Relaxed structures from a DFT study of these cases:
- tricarbonyl(trimethylenemethane)ruthenium adsorbed on a full inhibitor layer of benzotriazole (bound by benzotriazole + NH2* → C6H4N3* + NH3; 3.4 per nm²) on amorphous Si3N4 with 4.3 NH2 and 4.3 NH per nm²
- the reaction N-H* + Ru(tmm)(CO)3 → N-Ru(CO)3(tmm·H)* (Ru(tmm)(CO)3 = tricarbonyl(trimethylenemethane)ruthenium) at a full inhibitor layer of benzotriazole (bound by benzotriazole + NH2* → C6H4N3* + NH3; 3.4 per nm²) on amorphous Si3N4 with 4.3 NH2 and 4.3 NH per nm²
- the reaction Ru(tmm)(CO)3 → Ru(tmm)(CO)2* + CO (Ru(tmm)(CO)3 = tricarbonyl(trimethylenemethane)ruthenium) at a full inhibitor layer of benzotriazole (bound by benzotriazole + NH2* → C6H4N3* + NH3; 3.4 per nm²) on amorphous Si3N4 with 4.3 NH2 and 4.3 NH per nm²
- the reaction [C6H4N3]* + Ru(tmm)(CO)3 → [C6H4N3]Ru(tmm)(CO)2* + CO (Ru(tmm)(CO)3 = tricarbonyl(trimethylenemethane)ruthenium) at a full inhibitor layer of benzotriazole (bound by benzotriazole + NH2* → C6H4N3* + NH3; 3.4 per nm²) on amorphous Si3N4 with 4.3 NH2 and 4.3 NH per nm²
- tricarbonyl(trimethylenemethane)ruthenium adsorbed on a full inhibitor layer of benzotriazole (bound by benzotriazole + NH2* → C6H4N3* + NH3; 3.4 per nm²), less one molecule per cell, on amorphous Si3N4 with 4.3 NH2 and 4.3 NH per nm²
- the reaction N-H* + Ru(tmm)(CO)3 → N-Ru(CO)3(tmm·H)* (Ru(tmm)(CO)3 = tricarbonyl(trimethylenemethane)ruthenium) at a full inhibitor layer of benzotriazole (bound by benzotriazole + NH2* → C6H4N3* + NH3; 3.4 per nm²), less one molecule per cell, on amorphous Si3N4 with 4.3 NH2 and 4.3 NH per nm²
- the reaction Ru(tmm)(CO)3 → Ru(tmm)(CO)2* + CO (Ru(tmm)(CO)3 = tricarbonyl(trimethylenemethane)ruthenium) at a full inhibitor layer of benzotriazole (bound by benzotriazole + NH2* → C6H4N3* + NH3; 3.4 per nm²), less one molecule per cell, on amorphous Si3N4 with 4.3 NH2 and 4.3 NH per nm²
- the reaction [C6H4N3]* + Ru(tmm)(CO)3 → [C6H4N3]Ru(tmm)(CO)2* + CO (Ru(tmm)(CO)3 = tricarbonyl(trimethylenemethane)ruthenium) at a full inhibitor layer of benzotriazole (bound by benzotriazole + NH2* → C6H4N3* + NH3; 3.4 per nm²), less one molecule per cell, on amorphous Si3N4 with 4.3 NH2 and 4.3 NH per nm²

They can include metastable forms and reference structures, such as a clean host or a free molecule. Learned potentials proposed many of the starting structures, and made any amorphous part.

A slab (C25H40N52O3RuSi31), relaxed in r2SCAN+rVV10 with the first 39 atoms held:
152
Lattice="10.7284 0 0 0.5929 10.8538 0 0 0 30" pbc="T T F"
H 2.188 4.547 6
H 5.754 2.33 6.18
H 10.494 4.261 6.169
H 3.997 7.335 6.398
H 6.981 8.052 6.417
H 3.483 2.948 6.589
H 6.258 10.457 6.727
H 5.228 4.859 6.786
Si 1.007 4.577 6.898
H 1.956 8.568 7.009
H 10.335 1.802 7.178
N 3.734 6.919 7.282
Si 5.192 1.868 7.478
N 3.711 2.662 7.536
N 8.811 6.255 7.483
H 2.967 10.382 7.474
N 5.474 0.144 7.553
H 8.732 0.884 7.606
H 11.187 8.916 7.608
N 0.959 6.191 7.706
Si 7.428 7.49 7.714
N 8.138 0.096 7.828
Si 4.791 5.75 7.882
Si 2.231 7.385 7.867
N 10.335 8.554 8.019
N 1.193 3.546 8.275
Si 10.277 6.88 8.401
N 3.258 10.443 8.433
Si 10.619 2.415 8.501
N 6.178 6.616 8.522
Si 6.697 0.455 8.707
N 6.376 2.136 8.839
Si 2.889 3.427 8.774
Si 9.291 9.658 8.783
Si 8.696 4.95 8.914
N 7.897 8.588 8.904
N 9.094 3.269 8.985
N 3.942 4.813 9.137
N 2.371 7.853 9.543
Si 2.275 0.805 9.616
N 0.555 1.158 9.571
Si 3.479 9.263 9.635
N 9.797 5.966 9.78
Si 7.489 3.016 9.869
N 7.271 4.733 9.893
N 3.082 2.283 10.022
N 4.976 8.643 10.032
Si 6.633 8.92 10.024
Si 6.417 6.189 10.212
N 7.089 10.53 10.328
N 9.639 10.577 10.298
Si 3.927 5.091 10.823
N 3.447 10.571 10.795
Si 10.525 0.286 10.895
Si 1.965 7.078 11.101
N 7.016 7.588 11.079
N 5.003 6.287 11.231
N 2.304 5.345 11.264
Si 10.039 5.762 11.439
N 7.765 2.44 11.496
Si 8.411 10.374 11.482
Si 4.696 7.936 11.631
N 0.982 9.688 11.553
Si 3.669 2.451 11.651
N 4.631 3.815 11.682
N 11.111 7.07 11.733
N 10.541 4.12 11.779
N 3.031 8.002 12.137
N 4.746 1.268 12.242
Si 4.397 10.704 12.242
N 10.487 1.375 12.294
Si 9.405 2.802 12.289
Si 1.435 4.24 12.289
N 8.968 8.867 12.263
Si 7.973 7.516 12.444
Si 10.64 8.601 12.39
N 8.702 6.016 12.47
N 2.204 2.717 12.612
H 4.896 4.167 12.596
N 5.276 9.258 12.639
Si 6.458 1.744 12.72
Si 2.133 9.375 12.822
N 7.356 0.316 12.915
Si 1.282 1.36 13.197
H 8.626 5.325 13.22
N 2.952 10.834 13.276
H 5.336 9.1 13.641
H 7.804 10.509 13.672
N 8.958 3.372 13.8
N 0.832 8.883 13.826
N 1.433 5.118 13.892
N 7.251 7.623 14.112
N 6.352 2.551 14.215
H 8.035 3.118 14.158
H 5.877 3.444 14.234
N 2.584 5.553 14.402
H 3.745 2.212 14.543
H 9.666 3.649 14.465
N 0.33 5.46 14.546
N 6.584 6.614 14.671
H 0.844 8.386 14.7
N 7.699 8.568 14.944
N 0.944 1.523 14.984
H 4.727 0.129 15.304
O 9.139 0.116 15.409
H 4.171 3.71 15.388
N 0.512 2.658 15.536
C 3.791 2.695 15.51
C 2.201 6.243 15.495
C 8.25 0.81 15.556
C 0.784 6.171 15.591
N 1.266 0.548 15.833
H 2.785 2.809 15.91
C 6.6 6.918 15.986
C 5.028 0.579 16.244
C 7.307 8.136 16.156
Ru 6.84 1.916 16.258
H 4.015 7.105 16.319
C 2.944 7.005 16.409
C 4.584 1.907 16.492
C 7.904 3.497 16.487
C 10.812 6.838 16.612
O 8.493 4.454 16.683
H 9.732 6.798 16.669
C 0.551 2.413 16.86
C 1.011 1.08 17.04
H 5.542 5.301 16.954
C 6.086 6.224 17.092
H 5.737 10.742 17.071
C 2.246 7.641 17.409
C 7.553 8.662 17.437
C 0.834 7.562 17.51
C 5.059 2.59 17.617
H 8.145 9.557 17.566
H 4.797 3.635 17.727
H 10.713 4.276 17.832
C 7.371 1.293 17.945
C 0.286 3.246 17.964
H 2.794 8.234 18.132
C 1.168 0.532 18.326
C 6.314 6.76 18.335
H 11.063 8.103 18.306
H 5.253 2.07 18.547
C 7.051 7.962 18.506
H 2.104 10.368 18.456
O 7.742 0.915 18.963
C 0.451 2.692 19.211
H 5.938 6.25 19.214
C 0.878 1.349 19.391
H 7.229 8.326 19.511
H 0.261 3.297 20.089
H 0.985 0.971 20.4

A slab (C25H40N52O3RuSi31), relaxed in r2SCAN+rVV10 with the first 39 atoms held:
152
Lattice="10.7284 0 0 0.5929 10.8538 0 0 0 30" pbc="T T F"
H 2.188 4.547 6
H 5.754 2.33 6.18
H 10.494 4.261 6.169
H 3.997 7.335 6.398
H 6.981 8.052 6.417
H 3.483 2.948 6.589
H 6.258 10.457 6.727
H 5.228 4.859 6.786
Si 1.007 4.577 6.898
H 1.956 8.568 7.009
H 10.335 1.802 7.178
N 3.734 6.919 7.282
Si 5.192 1.868 7.478
N 3.711 2.662 7.536
N 8.811 6.255 7.483
H 2.967 10.382 7.474
N 5.474 0.144 7.553
H 8.732 0.884 7.606
H 11.187 8.916 7.608
N 0.959 6.191 7.706
Si 7.428 7.49 7.714
N 8.138 0.096 7.828
Si 4.791 5.75 7.882
Si 2.231 7.385 7.867
N 10.335 8.554 8.019
N 1.193 3.546 8.275
Si 10.277 6.88 8.401
N 3.258 10.443 8.433
Si 10.619 2.415 8.501
N 6.178 6.616 8.522
Si 6.697 0.455 8.707
N 6.376 2.136 8.839
Si 2.889 3.427 8.774
Si 9.291 9.658 8.783
Si 8.696 4.95 8.914
N 7.897 8.588 8.904
N 9.094 3.269 8.985
N 3.942 4.813 9.137
N 2.371 7.853 9.543
Si 2.275 0.806 9.617
N 0.555 1.157 9.57
Si 3.479 9.263 9.634
N 9.798 5.965 9.78
Si 7.489 3.016 9.869
N 7.271 4.733 9.893
N 3.081 2.284 10.024
N 4.976 8.641 10.03
Si 6.632 8.921 10.023
Si 6.418 6.189 10.212
N 7.09 10.53 10.327
N 9.641 10.574 10.298
Si 3.929 5.091 10.823
N 3.448 10.571 10.795
Si 10.527 0.285 10.895
Si 1.966 7.078 11.102
N 7.015 7.59 11.079
N 5.005 6.287 11.231
N 2.307 5.346 11.27
Si 10.04 5.761 11.438
N 7.765 2.437 11.496
Si 8.413 10.372 11.481
Si 4.698 7.937 11.631
N 0.983 9.688 11.557
Si 3.67 2.453 11.652
N 4.636 3.814 11.677
N 11.112 7.069 11.731
N 10.542 4.119 11.78
N 3.034 8.002 12.139
N 4.745 1.269 12.244
Si 4.396 10.705 12.242
N 10.488 1.376 12.292
Si 9.404 2.801 12.289
Si 1.435 4.242 12.293
N 8.97 8.866 12.265
Si 7.974 7.515 12.442
Si 10.642 8.598 12.391
N 8.7 6.014 12.465
N 2.206 2.72 12.616
H 4.924 4.167 12.583
N 5.279 9.261 12.633
Si 6.457 1.737 12.722
Si 2.134 9.373 12.825
N 7.358 0.312 12.914
Si 1.282 1.363 13.197
H 8.622 5.325 13.216
N 2.952 10.835 13.276
H 5.377 9.113 13.631
H 7.807 10.505 13.671
N 8.954 3.363 13.801
N 0.834 8.874 13.828
N 1.419 5.114 13.9
H 8.018 3.139 14.149
N 7.248 7.618 14.108
N 6.348 2.541 14.221
H 5.794 3.386 14.253
N 2.563 5.519 14.448
H 9.654 3.664 14.463
N 0.305 5.466 14.531
H 3.734 2.156 14.568
N 6.601 6.594 14.665
H 0.849 8.369 14.698
N 7.673 8.572 14.942
N 0.935 1.522 14.982
H 4.739 0.093 15.342
O 9.133 0.098 15.391
H 4.141 3.672 15.397
C 8.25 0.798 15.55
C 3.783 2.649 15.531
N 0.52 2.657 15.546
C 2.163 6.195 15.544
C 0.744 6.151 15.601
N 1.23 0.528 15.819
H 2.78 2.751 15.941
C 6.605 6.898 15.979
C 7.286 8.131 16.153
C 5.046 0.556 16.273
Ru 6.849 1.907 16.263
H 3.971 6.993 16.443
C 4.595 1.882 16.512
C 7.919 3.484 16.482
C 2.896 6.915 16.501
H 9.675 6.792 16.642
C 10.757 6.81 16.616
O 8.515 4.436 16.677
C 0.539 2.39 16.867
H 5.591 5.25 16.94
C 0.97 1.045 17.031
C 6.107 6.189 17.082
H 5.768 10.729 17.106
C 7.521 8.657 17.436
C 2.184 7.542 17.496
C 5.073 2.583 17.626
C 0.767 7.494 17.554
H 8.093 9.563 17.57
H 4.797 3.625 17.726
C 7.389 1.289 17.949
H 10.73 4.248 17.865
C 0.278 3.209 17.982
C 1.094 0.47 18.308
C 6.323 6.725 18.327
H 10.984 8.026 18.349
H 2.722 8.102 18.252
H 2.003 10.295 18.421
C 7.032 7.942 18.503
H 5.276 2.075 18.56
O 7.765 0.915 18.965
C 0.411 2.628 19.221
H 5.96 6.202 19.204
C 0.803 1.273 19.383
H 7.201 8.306 19.509
H 0.221 3.221 20.107
H 0.881 0.873 20.387

A slab (C25H40N52O3RuSi31), relaxed in r2SCAN+rVV10 with the first 39 atoms held:
152
Lattice="10.7284 0 0 0.5929 10.8538 0 0 0 30" pbc="T T F"
H 2.188 4.547 6
H 5.754 2.33 6.18
H 10.494 4.261 6.169
H 3.997 7.335 6.398
H 6.981 8.052 6.418
H 3.483 2.948 6.589
H 6.258 10.457 6.727
H 5.228 4.859 6.786
Si 1.007 4.577 6.898
H 1.956 8.568 7.009
H 10.335 1.802 7.178
N 3.734 6.919 7.282
Si 5.192 1.868 7.478
N 3.711 2.662 7.536
N 8.811 6.255 7.483
H 2.967 10.382 7.474
N 5.474 0.144 7.553
H 8.732 0.884 7.606
H 11.187 8.916 7.608
N 0.959 6.191 7.706
Si 7.428 7.49 7.714
N 8.138 0.096 7.828
Si 4.791 5.75 7.882
Si 2.231 7.385 7.867
N 10.335 8.554 8.019
N 1.193 3.546 8.275
Si 10.277 6.88 8.401
N 3.258 10.443 8.433
Si 10.619 2.415 8.501
N 6.178 6.616 8.522
Si 6.697 0.455 8.707
N 6.376 2.136 8.839
Si 2.889 3.427 8.774
Si 9.291 9.658 8.783
Si 8.696 4.95 8.914
N 7.897 8.588 8.904
N 9.094 3.269 8.985
N 3.942 4.813 9.137
N 2.371 7.853 9.543
N 0.539 1.132 9.547
Si 2.263 0.801 9.617
Si 3.483 9.262 9.638
Si 7.501 3.024 9.836
N 9.806 5.957 9.782
N 7.272 4.737 9.89
N 3.048 2.288 10.036
N 4.981 8.638 10.023
Si 6.636 8.921 10.032
Si 6.418 6.193 10.21
N 7.097 10.532 10.338
N 9.641 10.519 10.311
Si 3.922 5.099 10.827
N 3.436 10.571 10.802
Si 10.523 0.268 10.885
Si 1.963 7.089 11.108
N 7.038 7.584 11.081
N 5.008 6.291 11.233
N 2.302 5.356 11.298
N 7.802 2.441 11.438
Si 10.046 5.759 11.442
Si 8.418 10.338 11.505
N 4.616 3.807 11.645
Si 4.703 7.943 11.634
N 0.962 9.687 11.597
Si 3.65 2.454 11.665
N 11.104 7.075 11.74
N 10.536 4.124 11.819
N 3.039 8.03 12.112
N 4.741 1.27 12.248
N 10.509 1.382 12.239
Si 9.423 2.776 12.281
Si 1.44 4.253 12.331
Si 4.391 10.704 12.251
Si 10.633 8.59 12.431
N 8.948 8.856 12.361
H 5.029 4.091 12.527
N 8.737 6.014 12.5
Si 7.953 7.491 12.482
Si 6.477 1.768 12.552
N 5.284 9.272 12.615
N 2.199 2.718 12.668
Si 2.132 9.364 12.835
N 7.379 0.367 12.884
Si 1.261 1.354 13.21
H 8.539 5.297 13.195
N 2.939 10.835 13.293
H 5.628 9.195 13.567
H 7.937 10.691 13.744
N 6.282 2.789 13.888
N 8.994 3.282 13.852
N 0.85 8.836 13.863
H 6.842 3.617 14.033
N 1.414 5.095 13.954
N 7.111 7.406 14.089
H 5.366 2.872 14.286
N 2.25 6.061 14.289
H 8.523 2.607 14.437
H 9.772 3.7 14.368
N 6.721 6.21 14.54
H 0.928 8.198 14.64
N 0.573 1.317 14.93
O 3.962 4.173 14.897
N 0.587 4.676 14.918
N 10.069 0.836 14.98
N 7.069 8.409 14.974
H 4.989 0.548 15.051
H 4.191 10.29 15.535
C 3.538 3.326 15.559
C 1.958 6.312 15.581
C 4.262 0.25 15.799
C 6.4 6.439 15.827
C 0.898 5.452 15.974
N 1.18 1.399 16.143
C 6.617 7.818 16.1
H 3.35 7.872 16.191
C 9.824 0.608 16.276
H 8.392 10.673 16.301
C 2.516 7.24 16.478
H 5.803 4.505 16.626
H 5.99 2.044 16.709
Ru 3.171 1.964 16.77
C 5.955 5.556 16.828
C 8.662 0.108 16.89
C 0.243 0.971 17.02
C 4.558 0.484 17.172
C 0.34 5.524 17.261
C 5.247 1.72 17.43
C 6.392 8.342 17.385
H 10.257 4.873 17.562
H 6.566 9.386 17.602
C 1.959 7.295 17.734
H 3.446 10.197 17.866
C 3.515 0.172 18.093
C 5.721 6.093 18.069
C 0.881 6.456 18.115
C 2.725 3.139 18.173
C 5.938 7.469 18.342
C 9.282 10.853 18.257
C 0.25 0.859 18.421
H 5.434 2.006 18.459
H 2.356 7.991 18.463
H 8.415 10.473 18.784
H 5.36 5.453 18.865
C 9.833 0.375 19.008
H 1.116 1.137 19.004
H 3.655 0.404 19.143
O 2.627 3.821 19.097
H 0.487 6.546 19.12
H 5.744 7.836 19.344
H 9.798 0.275 20.086
O 2.602 6.038 23.662
C 3.021 6.674 24.491

A slab (C24H40N52O2RuSi31), relaxed in r2SCAN+rVV10 with the first 39 atoms held:
150
Lattice="10.7284 0 0 0.5929 10.8538 0 0 0 30" pbc="T T F"
H 2.188 4.547 6
H 5.754 2.33 6.18
H 10.494 4.261 6.169
H 3.997 7.335 6.398
H 6.981 8.052 6.417
H 3.483 2.948 6.589
H 6.258 10.457 6.727
H 5.228 4.859 6.786
Si 1.007 4.577 6.898
H 1.956 8.568 7.009
H 10.335 1.802 7.178
N 3.734 6.919 7.282
Si 5.192 1.868 7.478
N 3.711 2.662 7.536
N 8.811 6.255 7.483
H 2.967 10.382 7.474
N 5.474 0.144 7.553
H 8.732 0.884 7.606
H 11.187 8.916 7.608
N 0.959 6.191 7.706
Si 7.428 7.49 7.714
N 8.138 0.096 7.828
Si 4.791 5.75 7.882
Si 2.231 7.385 7.867
N 10.335 8.554 8.019
N 1.193 3.546 8.275
Si 10.277 6.88 8.401
N 3.258 10.443 8.433
Si 10.619 2.415 8.501
N 6.178 6.616 8.522
Si 6.697 0.455 8.707
N 6.376 2.136 8.839
Si 2.889 3.427 8.774
Si 9.291 9.658 8.783
Si 8.696 4.95 8.914
N 7.897 8.588 8.904
N 9.094 3.269 8.985
N 3.942 4.813 9.137
N 2.371 7.853 9.543
N 0.539 1.132 9.546
Si 2.263 0.801 9.617
Si 3.483 9.262 9.638
Si 7.501 3.024 9.836
N 9.806 5.957 9.782
N 7.272 4.738 9.89
N 3.048 2.288 10.036
N 4.981 8.638 10.023
Si 6.636 8.921 10.031
Si 6.418 6.193 10.21
N 7.097 10.532 10.338
N 9.641 10.519 10.311
Si 3.922 5.099 10.827
N 3.436 10.571 10.802
Si 10.523 0.268 10.885
Si 1.963 7.089 11.108
N 7.038 7.584 11.081
N 5.008 6.291 11.233
N 2.302 5.356 11.298
N 7.802 2.441 11.438
Si 10.045 5.759 11.442
Si 8.418 10.338 11.505
N 4.616 3.807 11.645
Si 4.703 7.943 11.634
N 0.962 9.687 11.597
Si 3.65 2.455 11.665
N 11.104 7.075 11.74
N 10.535 4.124 11.82
N 3.039 8.03 12.112
N 4.741 1.27 12.248
N 10.51 1.382 12.237
Si 9.423 2.775 12.281
Si 1.439 4.254 12.331
Si 4.391 10.704 12.251
Si 10.633 8.59 12.431
N 8.948 8.856 12.361
H 5.029 4.091 12.527
N 8.736 6.014 12.5
Si 7.952 7.491 12.483
Si 6.477 1.768 12.552
N 5.284 9.272 12.615
N 2.199 2.718 12.668
Si 2.132 9.364 12.835
N 7.379 0.367 12.883
Si 1.261 1.354 13.21
H 8.538 5.298 13.196
N 2.938 10.835 13.293
H 5.624 9.194 13.568
H 7.936 10.691 13.744
N 6.283 2.787 13.889
N 8.995 3.279 13.853
N 0.851 8.834 13.863
H 6.847 3.613 14.034
N 1.413 5.098 13.953
N 7.11 7.406 14.09
H 5.367 2.874 14.286
N 2.253 6.059 14.29
H 8.526 2.601 14.439
H 9.771 3.701 14.368
N 6.723 6.21 14.542
H 0.929 8.196 14.639
N 0.571 1.318 14.929
O 3.967 4.175 14.887
N 0.58 4.686 14.916
N 10.072 0.827 14.976
N 7.061 8.41 14.973
H 4.976 0.548 15.056
H 4.173 10.298 15.546
C 3.535 3.333 15.552
C 1.958 6.314 15.58
C 4.248 0.257 15.805
C 6.395 6.44 15.826
C 0.891 5.462 15.972
N 1.172 1.415 16.143
C 6.606 7.82 16.098
H 3.358 7.866 16.193
C 9.823 0.606 16.273
H 8.401 10.644 16.294
C 2.519 7.241 16.477
H 5.8 4.505 16.627
H 5.982 2.049 16.707
Ru 3.163 1.978 16.769
C 5.948 5.557 16.827
C 8.665 0.095 16.885
C 0.235 0.985 17.019
C 4.544 0.496 17.178
C 0.328 5.541 17.256
C 5.238 1.73 17.43
C 6.373 8.346 17.381
H 10.24 4.896 17.554
H 6.541 9.391 17.597
C 1.957 7.302 17.731
H 3.429 10.217 17.879
C 3.501 0.192 18.101
C 5.707 6.096 18.066
C 0.872 6.471 18.11
C 2.722 3.163 18.166
C 5.917 7.473 18.338
C 9.28 10.85 18.253
C 0.236 0.886 18.421
H 5.426 2.022 18.457
H 2.357 7.997 18.461
H 8.416 10.463 18.779
H 5.343 5.457 18.862
C 9.822 0.392 19.007
H 1.096 1.179 19.006
H 3.643 0.428 19.15
O 2.631 3.85 19.087
H 0.475 6.565 19.113
H 5.716 7.841 19.338
H 9.784 0.3 20.086
